Relaxed structures: Pd(001) on MoC(10−10) (tungsten carbide structure)

The metal film is strained to fit the substrate, and the learned potential PET-MAD placed it. DFT then relaxed the substrate's upper half and the film's two nearest planes, with the rest of the film rigid.

The substrate's slab alone (36 C and 36 Mo atoms), relaxed in r2SCAN+rVV10:
72
Lattice="0 8.4446 0 -8.7179 0 0 0 0 27.131" pbc="T T F"
C -8.713 0.001 5.5
C -5.808 0.001 5.5
C -2.901 0.001 5.5
C -8.713 2.816 5.5
C -5.808 2.816 5.5
C -2.901 2.816 5.5
C -8.713 5.631 5.5
C -5.808 5.631 5.5
C -2.901 5.631 5.5
Mo -7.26 1.409 5.885
Mo -4.354 1.409 5.885
Mo -1.448 1.409 5.885
Mo -7.26 4.224 5.885
Mo -4.354 4.224 5.885
Mo -1.448 4.224 5.885
Mo -7.26 7.038 5.885
Mo -4.354 7.038 5.885
Mo -1.448 7.038 5.885
Mo -5.812 0 8.004
Mo -2.906 0 8.004
Mo 0 0 8.004
Mo -5.812 2.814 8.004
Mo -2.906 2.814 8.004
Mo 0 2.814 8.004
Mo -5.812 5.629 8.004
Mo -2.906 5.629 8.004
Mo 0 5.629 8.004
C -7.265 1.407 8.832
C -4.359 1.407 8.832
C -1.453 1.407 8.832
C -7.265 4.222 8.832
C -4.359 4.222 8.832
C -1.453 4.222 8.832
C -7.265 7.037 8.832
C -4.359 7.037 8.832
C -1.453 7.037 8.832
Mo -7.265 -0.001 10.524
Mo -4.359 -0.001 10.524
Mo -1.453 -0.001 10.524
Mo -7.265 2.814 10.524
Mo -4.359 2.814 10.524
Mo -1.453 2.814 10.524
Mo -7.265 5.629 10.524
Mo -4.359 5.629 10.524
Mo -1.453 5.629 10.524
C -5.812 1.406 11.347
C -2.906 1.406 11.347
C 0 1.406 11.347
C -5.812 4.221 11.347
C -2.906 4.221 11.347
C 0 4.221 11.347
C -5.812 7.036 11.347
C -2.906 7.036 11.347
C 0 7.036 11.347
Mo -5.812 2.813 13.061
Mo -2.907 2.813 13.061
Mo -0.001 2.813 13.061
Mo -5.812 5.628 13.061
Mo -2.907 5.628 13.061
Mo -0.001 5.628 13.061
Mo -5.812 8.443 13.061
Mo -2.907 8.443 13.061
Mo -0.001 8.443 13.061
C -7.266 1.406 13.654
C -4.36 1.406 13.654
C -1.454 1.406 13.654
C -7.266 4.221 13.654
C -4.36 4.221 13.654
C -1.454 4.221 13.654
C -7.266 7.036 13.654
C -4.36 7.036 13.654
C -1.454 7.036 13.654

The strained film alone (40 Pd atoms), relaxed in r2SCAN+rVV10:
40
Lattice="0 8.4446 0 -8.7179 0 0 0 0 27.131" pbc="T T F"
Pd -5.96 0.131 15.851
Pd -3.344 0.976 15.851
Pd -0.729 1.82 15.851
Pd -6.831 2.665 15.851
Pd -4.216 3.509 15.851
Pd -1.601 4.353 15.851
Pd -7.703 5.198 15.851
Pd -5.088 6.042 15.851
Pd -2.472 6.887 15.851
Pd -8.575 7.731 15.851
Pd -1.601 0.13 17.83
Pd -7.703 0.974 17.83
Pd -5.088 1.819 17.83
Pd -2.473 2.663 17.83
Pd -8.575 3.508 17.83
Pd -5.96 4.352 17.83
Pd -3.344 5.196 17.83
Pd -0.729 6.041 17.83
Pd -6.831 6.885 17.83
Pd -4.216 7.73 17.83
Pd -5.96 0.13 19.83
Pd -3.345 0.974 19.83
Pd -0.73 1.819 19.83
Pd -6.832 2.663 19.83
Pd -4.217 3.508 19.83
Pd -1.601 4.352 19.83
Pd -7.704 5.197 19.83
Pd -5.088 6.041 19.83
Pd -2.473 6.886 19.83
Pd -8.576 7.73 19.83
Pd -1.601 0.13 21.776
Pd -7.704 0.974 21.776
Pd -5.088 1.819 21.776
Pd -2.473 2.663 21.776
Pd -8.576 3.508 21.776
Pd -5.96 4.352 21.776
Pd -3.345 5.197 21.776
Pd -0.73 6.041 21.776
Pd -6.832 6.886 21.776
Pd -4.217 7.73 21.776
